Relaxed structures from a DFT study of interstitial O at the Lomer edge dislocation in Si (Fd-3m)

They can include metastable forms and reference structures, such as a clean host or a free molecule. Learned potentials proposed many of the starting structures, and made any amorphous part.

The defect in the dipole's cell (OSi560), relaxed in r2SCAN:
561
Lattice="19.118 -19.3038 -1.9265 19.1181 19.3038 1.9234 0 0 15.3992" pbc="T T T"
Si 19.2 -17.249 -0.002
Si 21.217 -15.866 -0.002
Si 17.389 -15.843 -0.002
Si 15.892 -11.684 -0.001
Si 19.628 -11.74 -0.002
Si 23.47 -11.731 -0.002
Si 12.127 -11.557 -0.001
Si 25.45 -10.367 -0.003
Si 10.195 -10.293 -0.001
Si 14.05 -10.294 -0.001
Si 17.782 -10.322 -0.001
Si 21.551 -10.345 -0.002
Si 8.276 -6.473 -0.001
Si 12.116 -6.473 -0.002
Si 15.826 -6.311 -0.002
Si 19.53 -6.195 -0.002
Si 23.401 -6.165 -0.003
Si 31.323 -6.075 -0.02
Si 27.368 -6.03 0.005
Si 10.196 -5.238 -0.001
Si 6.495 -5.024 -0.001
Si 13.898 -5.024 -0.001
Si 17.576 -4.815 -0.002
Si 21.393 -4.804 -0.001
Si 33.369 -4.751 -0.008
Si 25.29 -4.732 -0.001
Si 29.384 -4.627 -0.027
Si 9.002 -1.245 -0.001
Si 11.383 -1.246 -0.001
Si 5.415 -0.765 -0.001
Si 14.967 -0.764 -0.002
Si 1.547 -0.708 -0.001
Si 18.83 -0.706 -0.003
Si 22.686 -0.656 -0.008
Si 35.914 -0.666 -0.005
Si 31.979 -0.552 -0.001
Si 18.856 -18.592 1.924
Si 17.579 -14.487 1.923
Si 21.396 -14.495 1.923
Si 19.531 -13.108 1.923
Si 23.396 -13.134 1.922
Si 15.822 -12.999 1.922
Si 10.196 -9.012 1.924
Si 14.051 -9.011 1.924
Si 17.783 -8.985 1.923
Si 21.553 -8.954 1.922
Si 25.453 -8.932 1.922
Si 29.32 -8.929 1.922
Si 8.265 -7.747 1.924
Si 12.127 -7.747 1.924
Si 15.894 -7.624 1.924
Si 19.627 -7.562 1.923
Si 23.472 -7.567 1.922
Si 27.384 -7.484 1.922
Si 10.194 -3.993 1.924
Si 6.588 -3.723 1.924
Si 13.8 -3.723 1.924
Si 17.374 -3.46 1.923
Si 21.181 -3.432 1.923
Si 33.557 -3.365 1.922
Si 25.077 -3.337 1.923
Si 29.596 -3.254 1.923
Si 8.507 -2.478 1.924
Si 11.881 -2.478 1.924
O 28.327 -2.201 1.924
Si 4.996 -2.098 1.925
Si 15.391 -2.097 1.923
Si 19.174 -2.049 1.923
Si 23.002 -2.004 1.923
Si 35.619 -2.025 1.922
Si 31.694 -1.932 1.922
Si 26.752 -1.693 1.923
Si 7.939 1.896 1.924
Si 12.444 1.896 1.924
Si 3.94 2.023 1.924
Si 16.441 2.024 1.923
Si 20.294 2.062 1.923
Si 24.069 2.132 1.923
Si 34.521 2.098 1.922
Si 27.612 2.488 1.922
Si 30.986 2.463 1.923
Si 10.191 3.112 1.924
Si 6.045 3.344 1.924
Si 14.337 3.344 1.924
Si 18.28 3.441 1.923
Si 22.092 3.483 1.923
Si 25.69 3.732 1.923
Si 32.912 3.71 1.922
Si 29.309 3.992 1.923
Si 8.259 7.485 1.924
Si 12.132 7.482 1.923
Si 16.04 7.567 1.923
Si 19.877 7.568 1.923
Si 23.613 7.626 1.923
Si 27.381 7.747 1.923
Si 10.197 8.927 1.923
Si 14.062 8.929 1.922
Si 17.955 8.958 1.923
Si 21.724 8.986 1.923
Si 25.458 9.01 1.923
Si 23.687 12.992 1.922
Si 16.133 13.127 1.919
Si 19.987 13.106 1.922
Si 18.128 14.496 1.922
Si 21.937 14.487 1.923
Si 19.201 -17.248 3.849
Si 21.217 -15.866 3.848
Si 17.391 -15.842 3.848
Si 15.892 -11.685 3.847
Si 19.628 -11.74 3.848
Si 23.47 -11.731 3.847
Si 12.127 -11.558 3.849
Si 25.45 -10.367 3.848
Si 10.196 -10.292 3.849
Si 14.05 -10.295 3.848
Si 17.781 -10.322 3.848
Si 21.551 -10.345 3.847
Si 8.277 -6.473 3.849
Si 12.116 -6.473 3.849
Si 15.826 -6.311 3.849
Si 19.53 -6.195 3.848
Si 23.401 -6.165 3.848
Si 27.368 -6.03 3.84
Si 10.196 -5.238 3.849
Si 6.495 -5.023 3.849
Si 13.899 -5.024 3.849
Si 17.576 -4.815 3.848
Si 21.393 -4.804 3.847
Si 25.29 -4.732 3.846
Si 9.002 -1.245 3.849
Si 11.383 -1.246 3.849
Si 5.415 -0.765 3.85
Si 14.967 -0.764 3.849
Si 18.83 -0.706 3.85
Si 35.914 -0.666 3.848
Si 31.979 -0.552 3.846
Si 7.547 0.546 3.849
Si 12.836 0.546 3.849
Si 3.608 0.669 3.85
Si 16.771 0.671 3.849
Si 34.104 0.765 3.848
Si 28.097 1.247 3.843
Si 30.487 1.217 3.842
Si 10.193 4.573 3.849
Si 6.17 4.742 3.849
Si 14.215 4.741 3.849
Si 18.107 4.81 3.849
Si 25.604 5.029 3.85
Si 33.011 5.016 3.845
Si 29.312 5.238 3.847
Si 8.232 6.037 3.849
Si 12.154 6.036 3.849
Si 16.107 6.167 3.849
Si 19.967 6.205 3.85
Si 23.676 6.316 3.849
Si 27.391 6.473 3.848
Si 31.233 6.472 3.847
Si 17.962 10.346 3.849
Si 21.728 10.321 3.848
Si 25.46 10.293 3.848
Si 14.071 10.359 3.849
Si 16.047 11.731 3.849
Si 19.885 11.742 3.849
Si 23.617 11.681 3.848
Si 12.149 11.806 3.849
Si 22.133 15.843 3.848
Si 18.329 15.863 3.849
Si 20.33 17.251 3.848
Si 31.323 -6.075 3.865
Si 33.369 -4.75 3.852
Si 29.384 -4.628 3.873
Si 1.547 -0.708 3.85
Si 22.686 -0.656 3.855
Si 26.527 -0.45 3.902
Si 20.633 0.719 3.85
Si 24.446 0.829 3.877
Si 21.915 4.832 3.852
Si 18.851 -18.592 5.773
Si 17.58 -14.487 5.773
Si 21.396 -14.495 5.773
Si 19.531 -13.107 5.773
Si 23.397 -13.134 5.772
Si 15.823 -12.998 5.772
Si 10.196 -9.012 5.774
Si 14.051 -9.011 5.773
Si 17.782 -8.987 5.773
Si 21.551 -8.955 5.772
Si 25.452 -8.93 5.771
Si 29.316 -8.925 5.772
Si 8.265 -7.747 5.774
Si 12.127 -7.747 5.774
Si 15.894 -7.624 5.774
Si 19.626 -7.563 5.773
Si 23.469 -7.568 5.772
Si 27.379 -7.476 5.769
Si 10.194 -3.993 5.774
Si 6.585 -3.722 5.774
Si 13.804 -3.723 5.774
Si 17.384 -3.46 5.773
Si 21.207 -3.435 5.773
Si 25.151 -3.337 5.771
Si 33.474 -3.345 5.773
Si 29.319 -3.104 5.757
Si 8.506 -2.478 5.774
Si 11.882 -2.478 5.774
Si 4.989 -2.098 5.775
Si 15.397 -2.097 5.773
Si 19.19 -2.051 5.773
Si 23.043 -2.015 5.773
Si 35.577 -2.02 5.772
Si 27.033 -1.879 5.759
Si 31.578 -1.897 5.771
Si 7.939 1.896 5.774
Si 12.444 1.896 5.774
Si 3.94 2.023 5.775
Si 16.442 2.024 5.775
Si 20.295 2.061 5.777
Si 24.066 2.138 5.8
Si 34.524 2.099 5.772
Si 27.621 2.485 5.77
Si 30.994 2.463 5.762
Si 10.192 3.112 5.774
Si 6.045 3.344 5.774
Si 14.338 3.344 5.775
Si 18.281 3.441 5.775
Si 22.09 3.487 5.785
Si 25.696 3.728 5.775
Si 32.916 3.713 5.768
Si 29.315 3.992 5.771
Si 8.259 7.485 5.774
Si 12.132 7.483 5.775
Si 16.04 7.567 5.775
Si 19.877 7.568 5.776
Si 23.613 7.626 5.774
Si 27.382 7.747 5.773
Si 10.197 8.927 5.775
Si 14.063 8.929 5.777
Si 17.955 8.958 5.775
Si 21.724 8.987 5.774
Si 25.459 9.01 5.773
Si 23.687 12.993 5.773
Si 16.133 13.128 5.778
Si 19.987 13.107 5.775
Si 18.128 14.496 5.775
Si 21.937 14.488 5.773
Si 19.2 -17.249 7.698
Si 21.217 -15.866 7.697
Si 17.39 -15.843 7.698
Si 15.891 -11.686 7.698
Si 19.628 -11.74 7.698
Si 23.47 -11.73 7.697
Si 12.128 -11.558 7.698
Si 25.45 -10.365 7.697
Si 10.197 -10.292 7.699
Si 14.051 -10.295 7.698
Si 17.781 -10.323 7.698
Si 21.551 -10.345 7.697
Si 8.275 -6.473 7.699
Si 12.115 -6.473 7.699
Si 15.825 -6.311 7.698
Si 19.528 -6.195 7.698
Si 23.394 -6.165 7.697
Si 27.35 -6.028 7.695
Si 31.277 -6.032 7.695
Si 10.195 -5.238 7.699
Si 6.492 -5.023 7.699
Si 13.898 -5.024 7.699
Si 17.576 -4.816 7.698
Si 21.391 -4.806 7.697
Si 25.285 -4.735 7.696
Si 33.341 -4.74 7.698
Si 29.31 -4.562 7.69
Si 9.003 -1.245 7.699
Si 11.384 -1.245 7.699
Si 5.412 -0.765 7.7
Si 14.973 -0.765 7.698
Si 1.543 -0.709 7.7
Si 18.843 -0.708 7.699
Si 22.715 -0.663 7.699
Si 35.906 -0.667 7.697
Si 26.659 -0.54 7.695
Si 31.963 -0.545 7.696
Si 7.546 0.545 7.699
Si 12.839 0.545 7.699
Si 3.606 0.669 7.699
Si 16.779 0.67 7.698
Si 20.651 0.714 7.698
Si 24.519 0.774 7.699
Si 34.098 0.766 7.696
Si 28.117 1.247 7.694
Si 30.5 1.241 7.696
Si 10.193 4.573 7.699
Si 6.17 4.742 7.699
Si 14.215 4.741 7.7
Si 18.108 4.81 7.7
Si 21.916 4.833 7.708
Si 25.608 5.028 7.699
Si 33.013 5.016 7.694
Si 29.315 5.236 7.697
Si 8.232 6.038 7.699
Si 12.154 6.036 7.7
Si 16.108 6.167 7.701
Si 19.967 6.206 7.703
Si 23.679 6.314 7.699
Si 27.395 6.472 7.698
Si 31.235 6.471 7.697
Si 17.961 10.347 7.701
Si 21.728 10.321 7.699
Si 25.46 10.294 7.698
Si 14.072 10.355 7.708
Si 16.046 11.73 7.703
Si 19.884 11.741 7.7
Si 23.617 11.681 7.698
Si 12.152 11.799 7.713
Si 22.122 15.844 7.698
Si 18.299 15.868 7.699
Si 20.314 17.252 7.698
Si 18.851 -18.592 9.623
Si 17.58 -14.487 9.622
Si 21.396 -14.495 9.622
Si 19.531 -13.108 9.622
Si 23.397 -13.133 9.622
Si 15.823 -12.998 9.625
Si 10.196 -9.012 9.624
Si 14.05 -9.011 9.623
Si 17.781 -8.987 9.623
Si 21.551 -8.955 9.622
Si 25.45 -8.929 9.622
Si 29.312 -8.922 9.622
Si 8.264 -7.747 9.624
Si 12.127 -7.747 9.624
Si 15.893 -7.624 9.623
Si 19.625 -7.563 9.623
Si 23.468 -7.567 9.622
Si 27.376 -7.476 9.622
Si 10.194 -3.992 9.624
Si 6.584 -3.722 9.624
Si 13.805 -3.723 9.623
Si 17.386 -3.46 9.623
Si 21.212 -3.435 9.622
Si 25.16 -3.338 9.622
Si 33.465 -3.342 9.622
Si 29.313 -3.106 9.622
Si 8.506 -2.478 9.623
Si 11.883 -2.478 9.624
Si 4.988 -2.098 9.624
Si 15.399 -2.098 9.623
Si 19.194 -2.052 9.623
Si 23.052 -2.017 9.623
Si 35.572 -2.02 9.622
Si 27.053 -1.889 9.622
Si 31.57 -1.895 9.622
Si 7.939 1.896 9.624
Si 12.446 1.895 9.624
Si 3.939 2.022 9.624
Si 16.446 2.022 9.623
Si 20.304 2.057 9.623
Si 24.099 2.105 9.623
Si 34.521 2.098 9.621
Si 27.621 2.478 9.622
Si 31 2.473 9.622
Si 10.192 3.111 9.624
Si 6.044 3.344 9.624
Si 14.34 3.342 9.624
Si 18.287 3.437 9.623
Si 22.111 3.466 9.623
Si 25.7 3.725 9.622
Si 32.921 3.718 9.622
Si 29.313 3.99 9.622
Si 8.258 7.486 9.624
Si 12.13 7.484 9.625
Si 16.04 7.567 9.627
Si 19.874 7.573 9.624
Si 23.615 7.627 9.623
Si 27.384 7.747 9.623
Si 10.194 8.93 9.624
Si 14.062 8.928 9.63
Si 17.953 8.96 9.626
Si 21.725 8.986 9.623
Si 25.46 9.01 9.623
Si 23.683 12.994 9.623
Si 16.115 13.136 9.624
Si 19.979 13.11 9.624
Si 18.115 14.498 9.624
Si 21.931 14.488 9.623
Si 19.201 -17.248 11.547
Si 21.217 -15.865 11.547
Si 17.391 -15.842 11.547
Si 15.891 -11.685 11.549
Si 19.628 -11.741 11.547
Si 23.47 -11.731 11.547
Si 12.127 -11.558 11.548
Si 25.45 -10.365 11.547
Si 10.196 -10.293 11.548
Si 14.05 -10.295 11.548
Si 17.781 -10.323 11.548
Si 21.551 -10.346 11.547
Si 8.275 -6.473 11.549
Si 12.115 -6.473 11.548
Si 15.825 -6.311 11.548
Si 19.528 -6.195 11.547
Si 23.395 -6.164 11.547
Si 27.35 -6.028 11.55
Si 31.277 -6.032 11.55
Si 10.195 -5.238 11.549
Si 6.492 -5.023 11.549
Si 13.898 -5.024 11.548
Si 17.576 -4.816 11.548
Si 21.391 -4.806 11.547
Si 25.285 -4.735 11.548
Si 33.341 -4.74 11.547
Si 9.003 -1.245 11.548
Si 11.384 -1.245 11.549
Si 5.412 -0.765 11.549
Si 14.973 -0.765 11.548
Si 1.543 -0.709 11.549
Si 18.843 -0.708 11.547
Si 22.715 -0.663 11.547
Si 35.906 -0.667 11.546
Si 26.659 -0.54 11.55
Si 31.963 -0.545 11.548
Si 7.546 0.545 11.549
Si 12.839 0.545 11.548
Si 3.606 0.669 11.549
Si 16.779 0.669 11.548
Si 20.651 0.714 11.547
Si 24.519 0.774 11.547
Si 34.098 0.766 11.546
Si 28.117 1.247 11.549
Si 30.5 1.241 11.549
Si 10.192 4.573 11.548
Si 6.17 4.742 11.548
Si 14.215 4.74 11.548
Si 18.11 4.807 11.547
Si 21.916 4.833 11.539
Si 25.609 5.028 11.546
Si 33.013 5.016 11.55
Si 29.315 5.236 11.547
Si 8.231 6.037 11.548
Si 12.153 6.036 11.548
Si 16.111 6.162 11.548
Si 19.967 6.204 11.544
Si 23.68 6.313 11.546
Si 27.395 6.472 11.547
Si 31.235 6.471 11.546
Si 21.725 10.322 11.547
Si 25.459 10.294 11.547
Si 14.058 10.372 11.549
Si 17.956 10.35 11.549
Si 16.039 11.735 11.549
Si 19.88 11.743 11.548
Si 23.615 11.681 11.547
Si 12.131 11.826 11.549
Si 22.12 15.844 11.548
Si 18.294 15.868 11.548
Si 20.311 17.251 11.548
Si 29.31 -4.562 11.554
Si 24.066 2.138 13.445
Si 18.856 -18.592 13.472
Si 17.579 -14.487 13.473
Si 21.396 -14.495 13.472
Si 19.531 -13.108 13.472
Si 23.396 -13.134 13.472
Si 15.822 -12.999 13.474
Si 10.196 -9.013 13.473
Si 14.05 -9.011 13.473
Si 17.782 -8.986 13.473
Si 21.551 -8.955 13.472
Si 25.452 -8.93 13.473
Si 29.316 -8.925 13.472
Si 8.264 -7.747 13.473
Si 12.127 -7.748 13.473
Si 15.893 -7.624 13.473
Si 19.626 -7.563 13.472
Si 23.469 -7.568 13.472
Si 27.379 -7.476 13.475
Si 10.194 -3.993 13.473
Si 6.585 -3.722 13.473
Si 13.804 -3.723 13.473
Si 17.384 -3.46 13.472
Si 21.208 -3.435 13.472
Si 25.151 -3.336 13.473
Si 33.474 -3.345 13.471
Si 29.319 -3.104 13.488
Si 8.506 -2.478 13.473
Si 11.882 -2.478 13.474
Si 4.989 -2.098 13.474
Si 15.398 -2.097 13.473
Si 19.19 -2.051 13.473
Si 23.043 -2.015 13.472
Si 35.577 -2.02 13.471
Si 27.033 -1.88 13.486
Si 31.578 -1.897 13.473
Si 7.939 1.896 13.473
Si 12.444 1.895 13.473
Si 3.94 2.022 13.473
Si 16.442 2.023 13.472
Si 20.296 2.06 13.47
Si 34.524 2.099 13.471
Si 27.621 2.485 13.474
Si 30.994 2.463 13.483
Si 10.191 3.111 13.473
Si 6.045 3.344 13.473
Si 14.338 3.343 13.473
Si 18.282 3.439 13.472
Si 22.09 3.486 13.461
Si 25.697 3.728 13.47
Si 32.916 3.713 13.475
Si 29.315 3.992 13.473
Si 8.258 7.486 13.473
Si 12.13 7.484 13.472
Si 16.04 7.566 13.469
Si 19.877 7.567 13.47
Si 23.613 7.626 13.47
Si 27.382 7.747 13.472
Si 10.194 8.93 13.473
Si 14.063 8.927 13.467
Si 17.955 8.957 13.471
Si 21.724 8.986 13.471
Si 25.459 9.01 13.472
Si 23.683 12.994 13.472
Si 16.115 13.136 13.473
Si 19.979 13.109 13.473
Si 18.116 14.498 13.473
Si 21.931 14.488 13.473
Si 26.528 -0.45 15.343
Si 7.547 0.545 15.398
Si 12.836 0.546 15.398
Si 3.608 0.669 15.398
Si 16.771 0.671 15.397
Si 20.633 0.718 15.396
Si 24.447 0.829 15.369
Si 34.104 0.765 15.395
Si 28.097 1.246 15.4
Si 30.487 1.218 15.403
Si 10.192 4.573 15.398
Si 6.17 4.742 15.398
Si 14.215 4.741 15.398
Si 18.107 4.81 15.397
Si 21.916 4.831 15.394
Si 25.604 5.029 15.395
Si 33.011 5.016 15.399
Si 29.312 5.238 15.397
Si 8.232 6.038 15.398
Si 12.154 6.036 15.397
Si 16.107 6.167 15.397
Si 19.967 6.204 15.396
Si 23.676 6.316 15.396
Si 27.391 6.473 15.397
Si 31.233 6.471 15.397
Si 17.962 10.345 15.395
Si 21.727 10.32 15.396
Si 25.459 10.293 15.397
Si 14.072 10.355 15.39
Si 16.047 11.728 15.394
Si 19.884 11.741 15.396
Si 23.617 11.681 15.396
Si 12.153 11.799 15.384
Si 22.122 15.844 15.397
Si 18.299 15.868 15.397
Si 20.314 17.251 15.397
